Relaxed surfaces of Na2BaLa2Ti4O13 (I4/mmm)

Miller indices refer to the conventional cell with roughly a = 3.9 Å, c = 36.3 Å. A slab's termination, or an adsorbate's site, needn't be the most stable one. Unless it was free, the lattice is the bulk crystal's, which may come from another functional.

A (001) slab (1 Ba, 2 La, 2 Na, 13 O and 4 Ti atoms), relaxed in r2SCAN:
22
Lattice="3.8914 0 0 0 3.8914 0 0 0 31.7489" pbc="T T F"
O 1.946 1.946 7.926
Na 0 0 7.974
Ti 1.946 1.946 9.647
O 1.946 0 10.048
O 0 1.946 10.048
La 0 0 11.722
O 1.946 1.946 11.933
O 1.946 0 13.778
O 0 1.946 13.778
Ti 1.946 1.946 13.811
Ba 0 0 15.874
O 1.946 1.946 15.874
Ti 1.946 1.946 17.938
O 1.946 0 17.971
O 0 1.946 17.971
O 1.946 1.946 19.816
La 0 0 20.027
O 1.946 0 21.701
O 0 1.946 21.701
Ti 1.946 1.946 22.102
Na 0 0 23.775
O 1.946 1.946 23.823

A (103) slab (6 Ba, 12 La, 12 Na, 78 O and 24 Ti atoms), relaxed in r2SCAN with the first 50 atoms held:
132
Lattice="7.7829 0 0 -1.9457 19.0963 0 0 0 26.9156" pbc="T T F"
O 0 4.942 11.53
O 3.891 4.942 11.53
O 1.946 17.907 11.605
O 5.837 17.907 11.605
O 1.946 11.775 11.68
O 5.837 11.775 11.68
Ti 0 0.774 12.236
O 1.946 0.806 12.246
Ti 3.891 0.774 12.236
O 5.837 0.806 12.246
Na 1.946 6.998 12.19
Na 5.837 6.998 12.19
La 0 13.359 12.189
La 3.891 13.359 12.189
O 0 2.563 12.81
O 3.891 2.563 12.81
O 1.946 15.317 12.817
O 5.837 15.317 12.817
O 1.946 9.155 12.883
O 5.837 9.155 12.883
O 1.946 4.348 13.383
O 5.837 4.348 13.383
Ti 1.946 10.801 13.411
Ti 5.837 10.801 13.411
Ti 0 4.727 13.505
Ti 3.891 4.727 13.505
O 0 11.18 13.533
O 3.891 11.18 13.533
Ba 0 17.312 13.458
Ba 3.891 17.312 13.458
O 0 6.373 14.033
O 3.891 6.373 14.033
O 0 0.211 14.098
O 3.891 0.211 14.098
O 1.946 12.965 14.106
O 5.837 12.965 14.106
La 1.946 2.169 14.727
La 5.837 2.169 14.727
Na 0 8.53 14.725
Na 3.891 8.53 14.725
O 0 14.722 14.67
O 3.891 14.722 14.67
Ti 1.946 14.754 14.68
Ti 5.837 14.754 14.68
O 0 3.753 15.235
O 3.891 3.753 15.235
O 1.946 16.717 15.31
O 5.837 16.717 15.31
O 1.946 10.585 15.385
O 5.837 10.585 15.385
O 0.393 0.788 7.733
O 3.495 0.789 7.732
O 1.939 13.152 8.124
O 5.845 13.175 8.118
Na 5.839 8.235 8.527
Ti -0.127 2.168 8.613
Ti 4.016 2.168 8.614
O 5.836 2.139 8.735
La 0.011 14.401 8.697
La 3.883 14.407 8.71
O 0.428 3.935 8.816
O 3.46 3.936 8.817
Na 1.945 8.051 8.858
O 1.994 16.421 9.031
O 5.788 16.431 9.035
O 5.846 10.296 9.305
Ba -0.001 18.462 9.323
O 1.937 10.247 9.352
Ba 3.892 18.358 9.369
O -0.134 7.353 9.46
O 4.024 7.354 9.46
Ti 5.837 11.991 9.649
Ti 0.019 5.618 9.742
Ti 3.881 5.618 9.741
Ti 1.947 11.954 9.66
O 5.835 5.228 9.755
O 3.889 12.331 9.885
O 0.002 12.357 9.896
O 1.945 5.744 10.048
O 0.17 1.586 10.346
O 3.721 1.586 10.347
O 1.969 14.145 10.517
O 5.812 14.144 10.517
Na -0.044 9.807 10.687
Na 3.936 9.808 10.672
O 0 15.918 10.871
Ti 1.946 16.012 10.879
O 3.891 15.958 10.917
Ti 5.838 16.012 10.875
La 1.946 3.378 11.102
La 5.838 3.32 11.199
La 3.891 12.208 15.717
La -0.001 12.15 15.814
Ti 1.945 18.612 16.041
Ti 5.837 18.613 16.037
O 0 18.706 16.045
O 3.892 18.666 15.999
Na 1.99 5.721 16.229
Na 5.792 5.72 16.244
O -0.024 1.382 16.399
O 3.916 1.384 16.399
O 1.776 13.941 16.569
O 6.008 13.942 16.569
O 0 9.784 16.868
O 1.943 3.171 17.02
O 5.839 3.196 17.031
Ti 1.926 9.91 17.173
Ti 5.848 9.91 17.174
O 3.893 10.3 17.161
Ti 3.892 3.537 17.267
Ti -0.001 3.574 17.255
O 2.079 8.175 17.455
O 5.705 8.173 17.456
Ba 3.891 16.266 17.547
O 3.883 5.232 17.61
O 0.008 5.281 17.563
Ba 0.001 16.162 17.592
O 1.995 18.194 17.88
O 5.789 18.203 17.884
Na 0.001 7.477 18.057
O 1.517 11.593 18.099
O 6.268 11.592 18.098
La 1.935 1.127 18.219
La 5.846 1.121 18.206
O 3.893 13.388 18.181
Ti 2.073 13.36 18.302
Ti 5.713 13.359 18.302
Na 3.889 7.293 18.388
O 0.007 2.376 18.791
O 3.883 2.352 18.797
O 1.553 14.74 19.183
O 6.233 14.739 19.183

A (211) slab (6 Ba, 12 La, 12 Na, 78 O and 24 Ti atoms), relaxed in r2SCAN with the first 49 atoms held:
132
Lattice="8.7015 0 0 2.6105 18.2031 0 0 0 26.1297" pbc="T T F"
O 8.702 6.017 11.099
La 4.351 4.355 11.178
O 8.702 2.301 11.276
Ba 4.351 0.208 11.377
O 2.61 16.318 11.477
La 6.961 14.264 11.575
O 2.61 12.602 11.655
Na 6.961 10.446 11.758
Ti 6.961 6.457 11.949
O 6.961 8.183 11.866
O 2.61 6.058 11.968
O 2.61 2.343 12.146
Ti 6.961 2.309 12.147
O 6.961 4.186 12.057
O 6.961 0.25 12.246
O 5.221 16.36 12.346
Ti 9.572 16.393 12.344
O 9.572 14.516 12.434
Ti 9.572 12.246 12.543
O 5.221 12.644 12.524
O 9.572 10.52 12.625
Na 9.572 8.256 12.734
O 5.221 6.1 12.837
La 0.87 4.438 12.916
O 5.221 2.384 13.015
Ba 0.87 0.291 13.115
O 7.831 16.401 13.215
La 3.481 14.348 13.313
O 7.831 12.685 13.393
Na 3.481 10.529 13.496
O 3.481 8.266 13.604
O 7.831 6.142 13.706
Ti 3.481 6.54 13.687
O 3.481 4.269 13.796
Ti 3.481 2.393 13.886
O 7.831 2.426 13.884
O 3.481 0.333 13.984
O 10.442 16.443 14.084
Ti 6.091 16.476 14.083
O 6.091 14.599 14.172
Ti 6.091 12.329 14.281
O 10.442 12.727 14.262
O 6.091 10.603 14.364
Na 6.091 8.34 14.472
O 1.74 6.183 14.575
La 6.091 4.521 14.655
O 1.74 2.468 14.753
Ba 6.091 0.374 14.853
O 4.351 16.484 14.953
Ba 2.647 0.337 7.71
O 5.42 0.975 7.807
O 6.397 16.373 7.905
O 9.577 15.896 8.012
O 5.734 4.208 8.081
O 5.727 7.598 8.052
O 9.283 12.352 8.24
La 5.154 14.231 8.317
O 9.332 5.977 8.629
Ti 5.212 6.06 8.609
O 0.732 2.062 8.739
Ti 5.194 2.476 8.662
Ti 7.977 15.927 8.709
O 3.669 16.077 8.837
Na 5.537 9.72 8.947
O 3.504 12.764 9.092
O 7.505 14.219 9.06
Na 8.082 7.95 9.166
Ti 7.866 11.906 9.243
Ba 7.771 0.06 9.319
O 3.526 2.312 9.382
O 3.58 5.967 9.391
O 7.794 10.168 9.395
La 8.085 4.315 9.457
La 10.32 13.925 9.527
O 5.986 12.264 9.679
Ti 1.712 6.37 10.078
O 6.163 2.295 10.203
O 6.152 5.856 10.179
O 1.736 8.099 10.229
Na 1.624 10.299 10.163
O 1.91 0.047 10.309
Ti 1.671 2.311 10.305
O 1.722 4.113 10.384
O 4.896 14.624 10.539
O 8.403 16.408 10.486
Ti 4.189 16.398 10.587
O 4.204 10.392 10.799
Ti 4.312 12.126 10.774
O 8.644 12.507 10.818
Na 3.932 8.161 11.265
O 4.348 12.778 14.974
La 8.907 14.451 14.965
Na 9.15 10.65 15.061
O 4.45 6.255 15.366
O 8.84 8.383 15.438
O 8.319 4.301 15.528
Ti 8.765 6.637 15.493
O 4.516 2.49 15.619
O 2.663 14.67 15.745
O 0.095 0.444 15.777
Ti 8.792 2.335 15.782
O 6.95 16.437 15.912
O 2.67 10.687 15.956
O 6.932 12.893 15.984
Ti 2.7 16.553 16.081
Na 2.717 8.487 16.229
Ti 2.699 12.427 16.155
O 7.071 6.498 16.55
La 2.726 4.701 16.634
La 5.042 14.534 16.691
O 9.545 16.467 16.697
O 9.529 12.79 16.808
O 5.23 8.564 16.885
O 7.086 2.293 16.954
Ti 5.167 6.821 16.996
O 0.893 6.053 17.138
Na 5.033 10.82 17.125
O 5.59 4.507 17.182
Ba 2.521 0.533 17.324
Ti 5.255 2.727 17.289
O 0.997 2.965 17.291
Na 7.502 9.049 17.31
O 3.83 12.774 17.523
Ti 7.901 16.346 17.503
O 3.753 16.493 17.495
Ti 7.873 12.743 17.556
La 7.979 4.565 17.797
O 3.731 6.334 17.929
O 7.349 11.201 18.123
O 7.346 14.585 18.05
O 7.384 17.806 18.247
O 3.848 2.635 18.297

A (101) slab (6 Ba, 12 La, 12 Na, 78 O and 24 Ti atoms), relaxed in r2SCAN with the first 46 atoms held:
132
Lattice="7.7829 0 0 -1.9457 18.2862 0 0 0 27.408" pbc="T T F"
Ba 0 17.665 11.769
Ba 3.891 17.665 11.769
O 0 1.463 11.992
O 3.891 1.463 11.992
La 1.946 3.507 12.211
La 5.837 3.507 12.211
O 0 5.161 12.388
O 3.891 5.161 12.388
Na 1.946 7.308 12.618
Na 5.837 7.308 12.618
O 1.946 9.561 12.859
O 5.837 9.561 12.859
Ti 1.946 11.279 13.043
Ti 5.837 11.279 13.043
O 0 11.676 13.085
O 3.891 11.676 13.085
O 1.946 13.539 13.285
O 5.837 13.539 13.285
O 0 15.374 13.481
Ti 1.946 15.408 13.485
O 3.891 15.374 13.481
Ti 5.837 15.408 13.485
O 1.946 17.458 13.704
O 5.837 17.458 13.704
Ti 0 1.222 13.923
Ti 3.891 1.222 13.923
O 1.946 1.256 13.927
O 5.837 1.256 13.927
O 0 3.091 14.123
O 3.891 3.091 14.123
O 1.946 4.954 14.323
O 5.837 4.954 14.323
Ti 0 5.351 14.365
Ti 3.891 5.351 14.365
O 0 7.069 14.549
O 3.891 7.069 14.549
Na 0 9.322 14.79
Na 3.891 9.322 14.79
O 1.946 11.468 15.02
O 5.837 11.468 15.02
La 0 13.123 15.197
La 3.891 13.123 15.197
O 1.946 15.167 15.416
O 5.837 15.167 15.416
Ba 0 17.251 15.639
Ba 3.891 17.251 15.639
Ba 1.946 0.014 7.87
O 0.148 2.123 8.114
O 3.744 2.124 8.114
La 5.836 3.856 8.548
O -0.062 5.373 8.534
O 3.953 5.376 8.535
La 1.946 3.85 8.626
Na 5.832 7.722 9.159
O 5.817 9.967 9.211
O 3.888 12.048 9.24
Na 1.95 7.725 9.275
O 1.966 9.951 9.262
Ti 1.942 11.657 9.342
Ti 5.841 11.669 9.329
O 0.003 11.986 9.251
O -0.001 16.02 9.253
O 1.894 13.994 9.507
O 5.889 13.991 9.505
O 3.892 15.84 9.59
Ti 1.955 15.79 9.672
Ti 5.83 15.79 9.672
O 1.939 17.921 9.655
O 5.844 17.919 9.656
Ti -0.021 1.577 9.895
Ti 3.913 1.576 9.895
O 1.946 1.579 10.023
O 5.837 1.862 10.03
O 0.139 3.498 10.372
O 3.753 3.499 10.373
Ti -0.008 5.707 10.443
Ti 3.9 5.706 10.445
O 5.837 5.276 10.485
O 1.945 5.505 10.458
O -0.078 7.461 10.592
O 3.968 7.459 10.6
Na -0.033 9.711 10.898
Na 3.924 9.711 10.91
O 1.951 11.916 11.173
O 5.832 11.902 11.167
La 3.891 13.544 11.212
La 0 13.525 11.271
O 1.866 15.673 11.487
O 5.918 15.671 11.486
O -0.081 0.958 15.922
O 3.971 0.957 15.921
La 5.837 3.105 16.137
La 1.946 3.086 16.196
O 0.005 4.728 16.241
O 3.887 4.714 16.235
Na 1.914 6.919 16.498
Na 5.87 6.919 16.51
O 1.869 9.171 16.808
O 5.915 9.169 16.816
O 0 11.354 16.923
Ti 1.938 10.924 16.963
Ti 5.845 10.923 16.966
O 3.892 11.125 16.95
O 2.085 13.131 17.036
O 5.699 13.131 17.036
O 0 14.768 17.378
O 3.892 15.051 17.385
Ti 1.924 15.054 17.513
Ti 5.858 15.053 17.513
Ti 0.008 0.84 17.736
Ti 3.883 0.84 17.736
O 1.945 0.79 17.818
O 1.952 16.995 17.753
O 5.83 16.997 17.752
O -0.052 2.639 17.903
O 3.943 2.636 17.901
Ti -0.004 4.961 18.079
Ti 3.895 4.973 18.066
O 3.871 6.679 18.146
Na 3.887 8.905 18.133
O 5.838 0.61 18.155
O 1.949 4.582 18.168
O 5.834 4.644 18.157
O 0.02 6.663 18.197
Na 0.005 8.908 18.249
La 3.891 12.78 18.782
O 1.884 11.254 18.873
O 5.899 11.257 18.874
La 0.001 12.774 18.86
O 2.093 14.506 19.294
O 5.689 14.507 19.294
Ba 3.892 16.616 19.538

A (101) slab (3 Ba, 6 La, 6 Na, 39 O and 12 Ti atoms), relaxed in r2SCAN with the first 24 atoms held:
66
Lattice="3.8914 0 0 -1.9457 18.2862 0 0 0 27.1783" pbc="T T F"
Na 0 9.736 11.54
O 1.946 11.883 11.769
La 0 13.537 11.946
O 1.946 15.581 12.165
Ba 0 17.665 12.388
O 0 1.463 12.611
La 1.946 3.507 12.83
O 0 5.161 13.007
Na 1.946 7.308 13.237
O 1.946 9.561 13.478
Ti 1.946 11.279 13.662
O 0 11.676 13.704
O 1.946 13.539 13.903
O 0 15.374 14.1
Ti 1.946 15.408 14.103
O 1.946 17.458 14.323
Ti 0 1.222 14.542
O 1.946 1.256 14.546
O 0 3.091 14.742
O 1.946 4.954 14.942
Ti 0 5.351 14.984
O 0 7.069 15.168
Na 0 9.322 15.409
O 1.946 11.468 15.639
O 1.946 12.517 7.979
O 1.946 15.976 8.221
La 0 13.801 8.284
Ba 0 18.022 8.456
O 0 2.023 8.689
O 0 5.329 9.135
La 1.946 3.85 9.186
Na 1.946 7.728 9.793
O 1.946 9.922 9.781
Ti 1.946 11.628 9.778
O 0 12.092 9.884
O 1.946 13.98 10.104
Ti 1.946 15.817 10.116
O 0 15.863 10.156
O 1.946 17.934 10.304
Ti 0 1.608 10.567
O 1.946 1.673 10.585
O 0 3.482 10.958
O 1.946 5.363 11.071
Ti 0 5.704 11.07
O 0 7.448 11.189
La 0 13.243 16.01
O 1.946 15.222 16.084
Ba 0 17.255 16.333
O 0 0.969 16.521
La 1.946 3.04 16.858
O 0 4.719 16.851
Na 1.946 6.964 17.201
Ti 1.946 11.101 17.424
O 1.946 9.31 17.608
O 0 11.236 17.624
O 1.946 13.135 17.67
Ti 1.946 15.115 17.939
O 0 14.965 17.987
O 1.946 16.961 18.264
Ti 0 0.818 18.358
O 1.946 0.757 18.458
O 0 2.639 18.511
Ti 0 4.985 18.677
O 0 6.698 18.736
Na 0 8.932 18.689
O 1.946 4.64 18.787

A (211) slab (6 Ba, 12 La, 12 Na, 78 O and 24 Ti atoms), relaxed in r2SCAN with the first 53 atoms held:
132
Lattice="8.7015 0 0 2.6105 18.2031 0 0 0 27.59" pbc="T T F"
O 3.481 5.934 11.69
La 7.831 4.272 11.769
O 3.481 2.218 11.868
Ba 7.831 0.125 11.968
O 6.091 16.235 12.068
O 6.091 12.519 12.246
La 10.442 14.181 12.166
Na 1.74 10.363 12.349
Ti 1.74 6.374 12.54
O 1.74 8.099 12.457
O 1.74 4.103 12.649
O 6.091 5.975 12.559
Ti 1.74 2.226 12.738
O 6.091 2.26 12.737
O 1.74 0.166 12.837
Ti 4.351 16.31 12.936
O 8.702 16.276 12.937
O 4.351 14.433 13.025
Ti 4.351 12.162 13.134
O 8.702 12.561 13.115
O 4.351 10.436 13.217
Na 4.351 8.173 13.325
O 8.702 6.017 13.428
La 4.351 4.355 13.508
O 8.702 2.301 13.606
Ba 4.351 0.208 13.706
O 2.61 16.318 13.806
La 6.961 14.264 13.905
O 2.61 12.602 13.984
Na 6.961 10.446 14.087
O 6.961 8.183 14.196
O 2.61 6.058 14.297
Ti 6.961 6.457 14.278
O 6.961 4.186 14.387
O 2.61 2.343 14.475
Ti 6.961 2.309 14.477
O 6.961 0.25 14.575
O 5.221 16.36 14.675
Ti 9.572 16.393 14.674
O 9.572 14.516 14.764
Ti 9.572 12.246 14.872
O 5.221 12.644 14.853
O 9.572 10.52 14.955
Na 9.572 8.256 15.063
La 0.87 4.438 15.246
O 5.221 6.1 15.166
O 5.221 2.384 15.344
Ba 0.87 0.291 15.444
O 7.831 16.401 15.545
La 3.481 14.348 15.643
O 7.831 12.685 15.722
Na 3.481 10.529 15.826
O 3.481 8.266 15.934
O 9.947 12.231 8.095
O 0.974 1.449 8.314
Na 9.525 9.839 8.274
O 3.414 16.79 8.34
O 9.273 7.585 8.572
O 9.112 4.276 8.768
La 8.441 13.855 8.871
Ti 8.707 2.491 9.223
O 4.067 5.971 9.248
Ti 8.67 6.106 9.225
O 3.138 13.966 9.233
Ti 2.657 15.744 9.429
Ti 2.357 12.085 9.53
O 6.786 15.818 9.506
O 2.744 10.372 9.598
O 6.892 12.513 9.698
Ba 5.139 18.097 9.751
Na 2.792 8.012 9.868
O 7.041 6.048 10.019
O 9.569 15.85 10.005
O 7.008 2.114 10.061
La 2.801 4.325 10.146
O 9.577 12.527 10.609
La 5.279 14.079 10.616
Ti 5.171 6.37 10.661
O 5.139 3.891 10.793
O 0.927 5.86 10.789
Na 4.934 10.319 10.777
O 5.161 0.109 10.944
O 0.863 2.351 10.865
O 5.116 8.09 10.863
O 3.502 16.147 11.043
Ti 7.73 16.227 11.05
Ti 5.351 2.088 11.089
O 3.528 12.459 11.346
O 7.87 14.364 11.367
Ti 7.796 12.05 11.46
O 7.817 10.341 11.581
Na 7.49 8.129 11.774
O 3.427 4.328 15.996
O 7.851 6.099 15.99
O 7.864 2.483 16.144
Ti 3.624 6.466 16.082
Ti 3.526 2.391 16.239
O 10.516 12.736 16.431
O 10.524 16.53 16.371
O 3.439 0.53 16.45
Ti 5.957 12.368 16.531
Na 6.086 8.467 16.646
O 6.204 14.506 16.61
O 6.246 10.662 16.654
Ti 6.14 16.349 16.659
O 1.596 2.854 17.016
La 6.184 4.373 17.221
O 1.662 6.068 17.168
Ba 6.162 0.413 17.449
O 4.33 12.637 17.373
O 4.442 16.659 17.417
Na 8.656 10.69 17.46
Ti 8.627 6.677 17.567
O 8.619 8.426 17.594
La 8.769 14.614 17.564
O 4.35 6.042 17.769
O 4.221 2.705 18.01
Na 2.362 8.565 17.987
O 2.659 14.633 18.007
Ti 2.572 16.441 18.072
O 7.068 16.669 18.142
O 0.227 0.429 18.211
O 2.411 10.706 18.193
Ti 2.41 12.427 18.153
Ti 8.836 2.257 18.254
La 2.704 4.36 18.543
O 7.155 2.731 18.626
O 7.646 5.648 18.61
O 9.43 12.87 18.802
O 9.761 16.56 18.945
Ba 2.762 0.383 19.038
O 1.324 2.716 19.56
